Relaxed structures from a DFT study of interstitial O near the interface of SiO2 on Si3N4

They can include metastable forms and reference structures, such as a clean host or a free molecule. Learned potentials proposed many of the starting structures, and made any amorphous part.

A periodic cell (H11N81O76Si97, charge -2), relaxed in HSE06:
265
Lattice="11.3 0 0 0 11.3 0 0.0291 0.0511 25.4063" pbc="T T T"
O 8.401 8.876 0
O 6.292 10.171 0.149
Si 6.858 8.652 0.269
Si 3.197 9.73 0.289
O 10.493 10.619 0.338
O 8.957 5.974 0.371
N 1.779 6.502 0.374
N 10.697 7.901 0.458
Si 9.624 2.285 0.716
O 4.997 5.951 0.813
N 4.18 8.391 0.836
N 1.662 9.284 0.882
O 11.07 2.979 0.982
Si 1.142 2.054 1.077
Si 6.125 4.823 1.095
N 3.761 11.155 1.069
N 8.288 3.123 1.314
Si 3.47 3.864 1.342
Si 5.491 10.938 1.283
Si 9.986 6.646 1.424
N 6.256 1.064 1.623
O 2.551 2.57 1.685
N 5.081 3.542 1.738
N 9.255 0.898 1.846
N 6.616 7.992 1.856
Si 10.615 11.155 1.897
N 11.183 5.535 2.015
Si 1.507 6.16 1.99
Si 7.763 1.621 2.09
N 0.672 0.907 2.228
N 2.697 4.986 2.354
N 7.104 5.303 2.448
Si 5.021 8.446 2.396
Si 1.295 9.212 2.582
Si 5.507 2.18 2.73
Si 8.025 3.914 2.829
N 5.189 10.091 2.8
N 9.138 7.124 2.918
N 10.975 9.795 2.859
Si 3.735 11.046 2.873
Si 7.385 6.943 2.974
H 10.262 9.082 2.961
N 1.466 7.565 3.103
N 7.061 2.564 3.427
Si 10.974 4.63 3.466
H 3.601 6.942 3.503
N 2.375 10.205 3.507
N 4.291 1.288 3.623
N 4.405 7.512 3.713
Si 0.708 1.703 3.848
N 0.872 3.437 3.752
N 9.488 3.855 3.751
Si 2.375 4.254 3.866
H 9.728 1.871 4.132
N 10.471 1.282 4.471
Si 9.651 6.717 4.548
N 6.821 7.377 4.597
N 2.42 5.678 4.748
N 11.161 6.003 4.651
Si 1.345 6.928 4.754
N 1.964 1.146 4.91
N 3.427 3.531 5
Si 3.527 1.867 5.115
N 8.44 5.55 5.133
Si 1.903 10.718 5.112
H 7.419 2.461 5.239
Si 5.241 7.208 5.186
Si 9.041 4.018 5.48
N 0.338 10.404 5.675
Si 10.299 0.304 5.807
N 9.259 7.778 5.846
Si 7.784 6.847 5.939
N 8.083 2.702 5.98
Si 3.312 4.991 5.98
N 4.876 5.657 6.033
N 1.865 7.693 6.241
N 3.096 10.126 6.222
N 8.929 10.681 6.281
H 10.862 4.99 6.399
H 5.577 10.67 6.38
N 5.071 8.27 6.575
N 4.203 1.524 6.671
N 10.194 4.279 6.668
Si 3.364 8.515 6.83
Si 9.293 9.082 6.895
Si 4.311 11.116 6.955
N 10.759 0.831 7.341
N 2.289 5.155 7.381
N 7.007 6.547 7.409
Si 0.372 10.612 7.389
Si 5.804 5.259 7.453
Si 7.502 2.467 7.581
N 6.094 3.531 7.659
N 7.696 9.15 7.729
Si 1.845 6.778 7.774
Si 7.996 10.883 7.769
N 6.815 0.853 7.914
Si 6.332 8.126 7.883
N 10.751 9.26 7.929
N 1.675 0.183 8.102
Si 4.706 2.528 8.092
N 0.624 3.127 8.282
Si 10.286 3.753 8.26
N 3.189 7.665 8.348
Si 0.584 1.461 8.436
N 8.969 2.664 8.525
Si 1.988 4.051 8.654
N 4.247 10.81 8.673
N 3.301 3.076 8.877
N 4.922 5.529 8.868
N 0.572 6.927 8.93
Si 5.689 0.338 9.24
N 8.898 11.128 9.198
Si 0.21 8.579 9.292
Si 2.614 10.93 9.412
Si 4.323 6.999 9.491
N 5.639 8.137 9.485
Si 9.477 1.398 9.605
N 10.244 4.829 9.584
H 5.273 4.954 9.623
N 5.122 1.83 9.692
N 1.655 9.531 9.806
N 11.16 1.195 9.988
H 9.444 4.723 10.189
N 1.749 4.839 10.167
Si 0.262 5.721 10.213
N 6.507 10.628 10.292
Si 3.601 2.278 10.42
N 2.456 0.963 10.616
Si 8.094 11.146 10.715
N 10.872 8.663 10.88
Si 5.89 9.133 10.884
N 8.55 1.527 11.015
H 8.778 7.023 11.012
N 3.917 6.486 11.079
Si 0.753 0.754 11.394
Si 2.966 5.013 11.387
Si 1.172 9.147 11.423
N 3.725 3.456 11.698
N 11.128 6.203 11.826
Si 9.944 7.497 11.77
O 7.081 8.724 11.934
N 4.488 9.211 11.911
N 1.978 7.874 12.199
N 8.791 10.685 12.233
Si 3.716 7.697 12.337
N 1.188 10.581 12.264
Si 9.212 1.08 12.521
N 10.931 1.377 12.641
O 2.192 5.336 12.787
Si 1.135 6.567 12.912
Si 7.544 9.871 13.05
N 6.247 11.05 13.02
O 5.471 4.827 13.084
O 3.506 0.114 13.332
Si 4.556 3.487 13.287
N 9.541 8.058 13.337
Si 4.718 10.326 13.315
O 5.595 2.283 13.528
O 8.176 1.633 13.652
H 10.231 8.721 13.675
Si 2.126 10.6 13.728
N 4.454 7.177 13.816
Si 6.645 1.145 13.936
O 7.286 6.769 13.916
Si 5.789 6.093 14.052
Si 0.254 1.433 14.235
O 1.172 2.742 14.349
O 2.629 9.197 14.293
O 0.759 6.904 14.442
O 3.589 3.535 14.588
Si 8.361 7.817 14.577
O 1.16 0.158 14.68
N 7.647 9.393 14.713
N 4.915 9.702 14.913
O 10.285 1.352 15.213
Si 4.079 8.203 15.21
O 6.554 0.55 15.452
Si 2.269 3.16 15.499
O 5.951 5.404 15.507
Si 6.362 10.21 15.654
Si 1.287 7.347 15.938
O 2.887 7.431 16.038
O 9.097 7.436 15.958
O 2.529 1.767 16.354
O 10.689 3.582 16.398
O 5.27 7.686 16.361
O 1.707 4.263 16.492
O 0.769 8.773 16.545
Si 10.295 2.078 16.654
Si 5.942 6.314 16.849
O 0.623 6.346 16.971
Si 0.12 4.81 17.232
O 8.827 1.892 17.254
O 6.245 10.077 17.283
Si 8.976 6.742 17.446
O 9.778 5.399 17.541
Si 1.707 1.063 17.568
O 0.121 1.346 17.56
O 7.362 6.586 17.584
O 1.938 10.762 17.694
O 5.203 5.328 17.876
Si 1.119 9.407 17.99
O 4.697 2.921 18.434
Si 7.976 2.028 18.589
O 7.225 3.466 18.621
Si 5.899 10.923 18.616
O 6.896 0.864 18.687
O 9.482 7.692 18.697
O 11.01 9.806 18.699
O 4.444 0.304 18.79
Si 5.739 4.108 18.765
O 0.411 4.434 18.815
O 2.319 1.719 18.916
O 1.952 8.413 19.031
Si 3.892 1.768 19.21
Si 9.917 8.978 19.542
O 8.976 1.708 19.821
O 8.561 9.79 19.871
O 6.037 9.994 19.957
O 5.712 4.76 20.246
O 3.722 6.626 20.194
Si 0.634 4.81 20.336
Si 2.317 7.46 20.303
O 1.133 6.364 20.549
O 4.029 2.228 20.765
O 1.818 3.825 20.835
Si 7.337 9.973 20.91
O 10.59 8.857 21.044
Si 4.751 5.737 21.089
Si 8.902 1.094 21.308
O 10.599 4.514 21.281
O 7.599 0.142 21.593
Si 3.151 3.319 21.564
O 2.598 8.408 21.625
O 10.177 0.155 21.663
O 3.946 4.666 22.014
O 5.679 6.703 21.983
O 7.234 8.81 22.049
Si 10.78 10.041 22.15
O 8.903 2.455 22.189
Si 10.023 3.591 22.493
O 1.053 10.328 22.453
O 2.693 2.525 22.881
Si 6.762 7.482 22.871
Si 2.087 9.182 22.934
O 11.27 2.721 23.033
O 8.017 6.515 23.258
O 10.073 9.503 23.509
Si 1.397 2.978 23.693
O 9.353 4.417 23.729
O 1.424 4.654 23.801
O 1.194 8.138 23.804
O 3.654 6.591 24.043
O 3.174 9.754 24.035
Si 8.304 5.42 24.433
N 6.101 7.82 24.422
Si 2.525 5.537 24.605
H 9.538 1.861 24.748
O 1.476 1.919 24.926
O 6.912 4.789 25.032
Si 9.942 9.303 25.099
O 3.355 4.28 25.206
Si 4.697 7.194 25.158
Si 1.046 8.008 25.398

A periodic cell (H11N81O76Si97, charge -2), relaxed in HSE06:
265
Lattice="11.3 0 0 0 11.3 0 0.0291 0.0511 25.4063" pbc="T T T"
O 6.285 10.18 0.148
Si 6.856 8.662 0.256
Si 3.192 9.749 0.296
O 10.486 10.628 0.332
O 8.887 6.037 0.412
N 1.768 6.51 0.363
N 10.685 7.91 0.433
Si 9.611 2.281 0.712
O 4.963 5.98 0.846
N 4.179 8.408 0.827
O 11.073 2.957 0.944
N 1.657 9.292 0.884
Si 1.145 2.039 1.083
Si 6.082 4.847 1.141
N 3.756 11.168 1.081
N 8.288 3.13 1.321
Si 5.487 10.946 1.287
Si 3.451 3.862 1.355
Si 9.972 6.673 1.428
N 6.246 1.077 1.625
O 2.542 2.567 1.71
N 5.058 3.555 1.771
N 6.622 8.001 1.846
N 9.243 0.898 1.854
Si 10.601 11.154 1.897
N 11.163 5.541 1.999
Si 1.488 6.167 1.981
Si 7.755 1.63 2.095
N 0.66 0.903 2.235
N 2.669 4.989 2.349
Si 5.023 8.45 2.389
N 7.087 5.312 2.473
Si 1.288 9.216 2.582
Si 5.498 2.184 2.742
Si 8.017 3.921 2.834
N 5.189 10.092 2.802
N 9.139 7.143 2.929
N 10.966 9.794 2.856
Si 3.734 11.046 2.881
Si 7.386 6.958 2.977
H 10.255 9.082 2.973
N 1.457 7.567 3.095
N 7.053 2.571 3.432
Si 10.964 4.634 3.456
H 3.616 6.925 3.488
N 2.371 10.204 3.508
N 4.287 1.284 3.63
N 0.858 3.438 3.748
N 9.482 3.857 3.748
N 4.411 7.508 3.702
Si 0.698 1.704 3.853
Si 2.361 4.255 3.866
H 9.713 1.851 4.143
N 10.467 1.277 4.482
N 11.163 6.001 4.642
Si 9.654 6.719 4.555
N 6.827 7.387 4.601
N 2.423 5.683 4.741
Si 1.344 6.929 4.748
N 1.954 1.143 4.912
N 3.413 3.528 4.999
Si 3.518 1.864 5.116
N 8.443 5.551 5.136
Si 1.9 10.714 5.113
H 7.42 2.466 5.239
Si 5.244 7.206 5.181
Si 9.045 4.018 5.479
N 0.34 10.388 5.682
Si 10.307 0.292 5.815
Si 7.788 6.848 5.942
N 9.269 7.771 5.858
N 8.089 2.702 5.977
Si 3.31 4.992 5.975
N 4.878 5.652 6.023
N 1.858 7.693 6.235
N 3.1 10.124 6.212
N 8.941 10.667 6.284
H 10.876 4.979 6.396
H 5.579 10.659 6.383
N 5.069 8.265 6.569
N 4.207 1.514 6.661
N 10.205 4.27 6.662
Si 3.362 8.513 6.819
Si 9.305 9.071 6.912
Si 4.312 11.107 6.953
N 10.772 0.816 7.348
N 2.283 5.157 7.372
Si 5.804 5.254 7.446
N 7.005 6.543 7.406
Si 0.375 10.593 7.4
Si 7.51 2.462 7.578
N 6.1 3.527 7.651
N 7.7 9.143 7.728
Si 1.837 6.78 7.771
Si 8 10.876 7.763
N 6.822 0.847 7.901
Si 6.333 8.123 7.875
N 10.761 9.247 7.956
N 1.681 0.149 8.12
Si 4.715 2.518 8.074
N 0.632 3.106 8.274
Si 10.297 3.738 8.254
N 3.182 7.674 8.338
Si 0.598 1.441 8.444
N 8.978 2.653 8.522
Si 1.992 4.04 8.638
N 4.25 10.797 8.671
N 3.304 3.06 8.848
N 4.912 5.529 8.855
N 0.58 6.924 8.944
Si 5.697 0.326 9.225
N 8.907 11.121 9.187
Si 0.217 8.571 9.334
Si 2.623 10.907 9.433
Si 4.319 7.005 9.471
N 5.639 8.133 9.471
Si 9.489 1.387 9.602
N 10.257 4.815 9.577
H 5.259 4.954 9.613
N 5.131 1.819 9.67
N 1.659 9.519 9.864
N 11.171 1.177 9.994
H 9.455 4.71 10.181
N 1.76 4.821 10.151
Si 0.274 5.704 10.214
N 6.52 10.615 10.271
Si 3.614 2.271 10.392
N 2.469 0.956 10.621
Si 8.105 11.131 10.702
N 10.876 8.638 10.923
Si 5.89 9.127 10.868
N 8.561 1.509 11.014
N 3.898 6.506 11.053
H 8.777 7.008 11.087
Si 0.769 0.743 11.405
Si 2.989 5.011 11.353
Si 1.164 9.134 11.486
N 3.789 3.474 11.634
N 11.153 6.169 11.826
Si 9.964 7.459 11.825
O 7.08 8.719 11.924
N 4.473 9.223 11.875
N 8.817 10.655 12.21
Si 3.704 7.703 12.32
N 1.963 7.87 12.297
N 1.179 10.58 12.315
Si 9.245 1.05 12.507
N 10.948 1.403 12.634
O 2.24 5.304 12.761
Si 1.144 6.492 12.951
Si 7.548 9.876 13.026
N 6.263 11.059 12.973
O 5.481 4.87 13.104
Si 4.63 3.484 13.206
O 3.509 0.114 13.306
Si 4.731 10.343 13.27
O 5.725 2.322 13.388
N 9.586 7.967 13.42
O 8.238 1.573 13.671
N 4.432 7.231 13.797
Si 2.122 10.649 13.779
Si 6.68 1.146 13.892
O 7.256 6.792 13.889
H 10.368 8.44 13.867
Si 5.749 6.156 14.059
Si 0.292 1.609 14.205
O 1.13 2.973 14.239
O 2.569 9.259 14.433
O 3.673 3.368 14.487
O 0.697 6.669 14.476
Si 8.319 7.82 14.579
O 1.23 0.357 14.671
N 7.639 9.409 14.688
N 4.9 9.718 14.857
O 10.346 1.607 15.217
Si 3.946 8.257 15.189
Si 2.268 3.448 15.331
O 6.525 0.568 15.409
O 5.9 5.56 15.557
Si 6.331 10.221 15.611
O 2.027 4.913 15.864
Si 1.407 6.668 15.992
O 2.92 7.233 15.963
O 8.912 7.439 16.036
O 2.237 2.152 16.409
O 5.124 7.84 16.413
O 0.885 8.343 16.569
Si 10.302 2.125 16.731
O 10.835 3.635 16.729
Si 5.733 6.45 16.899
O 8.796 2.021 17.248
O 0.399 6.127 17.178
O 6.254 10.103 17.245
O 1.85 10.727 17.424
Si 1.613 1.055 17.473
Si 8.665 6.887 17.542
O 11.311 1.237 17.609
Si 10.783 4.939 17.655
O 9.233 5.392 17.651
O 7.076 6.841 17.748
Si 1.143 9.276 17.817
O 5.046 5.351 17.856
O 4.583 2.917 18.381
O 11.024 9.716 18.547
O 6.883 0.877 18.648
Si 7.908 2.085 18.573
O 7.101 3.49 18.567
Si 5.901 10.923 18.585
Si 5.611 4.121 18.716
O 4.438 0.288 18.768
O 9.394 7.696 18.758
O 2.26 1.578 18.868
O 1.993 8.468 19.042
Si 3.824 1.732 19.164
O 11.197 4.551 19.159
Si 9.941 9.024 19.498
O 8.893 1.801 19.831
O 8.598 9.859 19.849
O 6.066 9.997 19.926
O 5.622 4.748 20.209
O 3.696 6.659 20.218
Si 2.319 7.538 20.322
Si 0.528 4.933 20.566
O 1.116 6.455 20.633
O 3.93 2.244 20.705
O 1.74 3.882 20.793
Si 7.36 9.979 20.888
O 10.633 8.94 20.995
Si 4.712 5.739 21.088
Si 8.876 1.14 21.304
Si 3.073 3.337 21.521
O 7.6 0.148 21.591
O 10.175 0.219 21.635
O 10.598 4.673 21.625
O 2.623 8.483 21.639
O 3.883 4.666 21.997
O 5.679 6.67 21.98
O 7.249 8.784 22.008
Si 10.787 10.106 22.127
O 8.883 2.485 22.216
O 1.052 10.39 22.465
Si 9.981 3.591 22.662
O 2.621 2.514 22.82
Si 6.763 7.467 22.857
Si 2.086 9.242 22.942
O 11.225 2.686 23.144
O 8 6.476 23.268
O 10.072 9.544 23.478
Si 1.387 2.959 23.722
O 1.425 4.637 23.814
O 1.197 8.181 23.799
O 9.284 4.348 23.913
O 3.653 6.583 24.044
O 3.172 9.801 24.045
N 6.096 7.822 24.41
Si 8.246 5.428 24.498
Si 2.524 5.532 24.611
H 9.493 1.819 24.763
O 1.538 1.9 24.944
O 6.851 4.805 25.076
Si 9.938 9.321 25.069
O 3.356 4.276 25.215
Si 4.69 7.204 25.158
Si 1.041 8.022 25.39
O 8.421 8.948 25.358

A periodic cell (H11N81O76Si97, charge +1, net moment 1 μB), relaxed in HSE06:
265
Lattice="11.3 0 0 0 11.3 0 0.0291 0.0511 25.4063" pbc="T T T"
O 6.306 10.109 0.142
Si 6.869 8.59 0.244
N 1.8 6.443 0.345
Si 3.216 9.698 0.303
O 10.493 10.558 0.336
O 9.009 5.861 0.396
N 10.723 7.845 0.461
Si 9.656 2.213 0.688
O 4.99 5.903 0.811
N 4.197 8.339 0.819
N 1.678 9.243 0.88
O 11.088 2.931 0.964
Si 1.158 2.004 1.085
Si 6.113 4.774 1.081
N 3.776 11.113 1.092
N 8.304 3.046 1.252
Si 3.482 3.806 1.338
Si 5.503 10.874 1.278
Si 10.025 6.587 1.416
N 6.259 1.005 1.611
O 2.552 2.528 1.717
N 5.092 3.488 1.736
N 6.639 7.939 1.846
N 9.277 0.847 1.866
Si 10.634 11.095 1.883
Si 7.77 1.556 2.046
N 11.227 5.503 2.014
Si 1.55 6.123 1.968
N 0.665 0.872 2.244
N 2.731 4.95 2.344
N 7.117 5.245 2.426
Si 5.037 8.39 2.375
Si 1.318 9.179 2.576
Si 5.522 2.126 2.72
Si 8.038 3.848 2.742
N 5.208 10.028 2.804
Si 7.408 6.881 2.936
N 9.157 7.052 2.936
H 10.286 9.026 2.919
N 10.992 9.751 2.869
Si 3.762 10.997 2.888
N 1.5 7.533 3.073
N 7.094 2.513 3.387
Si 10.991 4.628 3.456
H 3.704 6.808 3.479
N 2.385 10.174 3.519
N 4.314 1.244 3.639
N 9.471 3.889 3.702
N 4.45 7.451 3.702
H 9.701 1.476 3.82
Si 0.701 1.7 3.843
N 0.872 3.433 3.763
Si 2.389 4.232 3.852
N 10.449 1.34 4.481
Si 9.705 6.748 4.564
N 6.885 7.205 4.607
N 2.443 5.663 4.726
N 11.191 6.001 4.66
Si 1.386 6.923 4.716
N 1.953 1.143 4.907
N 3.433 3.515 4.999
Si 3.526 1.851 5.105
Si 1.893 10.715 5.1
H 7.391 2.375 5.184
Si 5.269 7.151 5.178
N 8.566 5.516 5.318
Si 9.038 3.869 5.386
N 0.328 10.411 5.68
Si 10.283 0.309 5.778
N 8.025 2.651 5.943
N 9.279 7.794 5.87
Si 3.315 4.979 5.965
N 4.878 5.643 6.045
Si 7.825 6.853 6.008
H 10.897 4.917 6.241
N 1.884 7.713 6.19
N 3.083 10.154 6.237
N 8.914 10.693 6.272
N 5.098 8.267 6.529
H 5.553 10.659 6.461
N 10.18 4.277 6.581
N 4.184 1.536 6.68
Si 3.382 8.533 6.772
Si 9.309 9.115 6.915
Si 4.279 11.141 6.987
N 10.734 0.875 7.296
N 2.279 5.194 7.359
N 7.005 6.56 7.444
Si 0.364 10.666 7.381
Si 5.789 5.273 7.469
Si 7.442 2.486 7.551
N 6.057 3.55 7.654
Si 1.846 6.824 7.727
N 7.705 9.171 7.744
Si 7.974 10.914 7.755
N 6.783 0.88 7.92
Si 6.332 8.154 7.867
N 10.762 9.317 7.954
N 1.631 0.25 8.139
Si 4.659 2.556 8.081
N 0.553 3.206 8.205
Si 10.227 3.829 8.238
N 3.188 7.716 8.302
Si 0.522 1.531 8.391
N 8.914 2.748 8.476
Si 1.942 4.094 8.611
N 4.202 10.868 8.711
N 3.236 3.097 8.853
N 4.897 5.557 8.874
N 0.599 6.992 8.918
Si 5.649 0.394 9.247
N 8.88 11.201 9.182
Si 0.249 8.641 9.301
Si 4.299 7.047 9.442
Si 2.582 11.01 9.442
N 10.19 4.936 9.524
N 5.623 8.172 9.464
Si 9.4 1.501 9.574
H 5.259 5.007 9.644
N 5.076 1.887 9.7
N 11.085 1.34 9.949
N 1.688 9.586 9.863
N 1.677 4.846 10.138
H 9.335 4.941 10.06
Si 0.234 5.787 10.169
N 6.473 10.676 10.288
Si 3.548 2.335 10.407
N 2.393 1.04 10.665
Si 8.051 11.225 10.678
Si 5.88 9.167 10.849
N 10.893 8.725 10.876
N 8.431 1.628 10.96
N 3.826 6.536 11.016
H 8.775 7.096 11.008
Si 2.9 5.063 11.324
Si 0.631 0.924 11.367
Si 1.151 9.269 11.464
N 3.664 3.531 11.678
Si 9.948 7.584 11.746
N 11.144 6.295 11.789
O 7.073 8.797 11.917
N 4.486 9.188 11.9
N 8.711 10.826 12.231
Si 3.745 7.673 12.31
N 0.905 10.74 12.253
N 2.019 8.074 12.398
Si 9.068 1.245 12.487
N 10.776 1.683 12.574
O 2.193 5.47 12.734
O 5.632 4.787 12.894
Si 1.117 6.665 12.894
Si 7.453 9.994 13.001
N 6.085 11.108 13.019
Si 4.528 3.612 13.223
N 9.601 8.191 13.304
Si 4.629 10.248 13.31
H 10.204 8.974 13.534
O 3.239 11.043 13.507
O 8.002 1.719 13.64
O 5.353 2.291 13.616
N 4.625 7.078 13.74
Si 1.66 10.798 13.782
Si 6.481 1.199 13.949
Si 5.992 6.007 13.902
O 7.429 6.806 13.891
Si 0.127 2.021 14.101
O 1.061 3.333 14.193
O 1.083 0.784 14.522
O 3.555 3.936 14.515
O 0.762 6.918 14.458
Si 8.409 7.974 14.515
O 1.238 9.506 14.64
N 7.604 9.494 14.64
N 4.901 9.561 14.877
O 10.258 2.127 15.189
Si 4.476 7.96 15.227
Si 2.19 3.594 15.344
O 6.157 5.203 15.308
Si 1.419 8.088 15.389
O 6.402 0.567 15.456
Si 6.317 10.225 15.618
O 2.96 7.779 15.708
O 9.098 7.759 15.956
O 2.416 2.228 16.189
O 1.536 4.663 16.417
O 5.497 7.387 16.366
Si 6.252 5.981 16.718
Si 10.343 1.957 16.789
O 0.74 8.172 16.845
O 2.411 10.908 16.775
O 10.401 5.76 16.895
O 0.211 0.92 17.194
Si 1.815 1.106 17.192
O 8.874 1.532 17.227
O 6.224 9.955 17.218
O 7.737 6.157 17.337
Si 9.227 6.798 17.25
Si 0.228 4.738 17.421
O 10.783 3.323 17.489
O 5.461 5.078 17.755
O 2.373 10.085 17.945
Si 1.193 8.96 18.186
O 4.752 2.749 18.418
O 2.345 1.549 18.645
Si 8.042 1.766 18.577
O 7.335 3.225 18.575
Si 5.906 10.737 18.608
O 6.933 0.648 18.709
Si 5.858 3.875 18.743
O 9.596 7.49 18.68
O 4.472 0.138 18.762
O 11.119 9.595 18.759
O 0.58 5.103 18.95
Si 3.886 1.587 19.126
O 1.923 8.005 19.262
Si 9.965 8.799 19.574
O 9.069 1.502 19.787
O 8.583 9.578 19.812
O 6.065 9.783 19.914
O 5.809 4.569 20.196
O 3.836 6.433 20.286
Si 0.721 4.843 20.541
Si 2.474 7.266 20.589
O 3.913 1.996 20.684
O 1.821 3.671 20.718
Si 7.368 9.796 20.872
Si 4.87 5.496 21.122
O 1.33 6.237 21.126
O 10.592 8.681 21.08
Si 8.951 0.933 21.293
O 10.623 4.412 21.298
Si 3.124 3.128 21.51
O 7.647 11.27 21.534
O 10.225 11.305 21.642
O 2.851 8.36 21.736
O 4.014 4.405 21.968
O 5.803 6.425 22.038
O 7.253 8.642 22.008
O 8.929 2.319 22.136
Si 10.835 9.903 22.146
O 1.114 10.209 22.368
Si 10.021 3.465 22.501
O 2.645 2.372 22.831
Si 6.815 7.341 22.885
Si 2.179 9.151 22.962
O 11.269 2.614 23.054
O 8.111 6.454 23.31
O 10.131 9.414 23.516
Si 1.405 2.874 23.697
O 9.331 4.276 23.732
O 1.453 4.551 23.772
O 1.257 8.11 23.805
O 3.675 6.499 24.014
O 3.215 9.772 24.061
N 6.115 7.742 24.405
Si 8.339 5.324 24.455
Si 2.537 5.457 24.582
H 9.585 1.73 24.743
O 1.512 1.839 24.945
O 6.919 4.742 25.035
Si 4.7 7.132 25.135
Si 9.957 9.234 25.097
O 3.362 4.203 25.2
Si 1.076 7.961 25.391
O 8.445 8.849 25.386
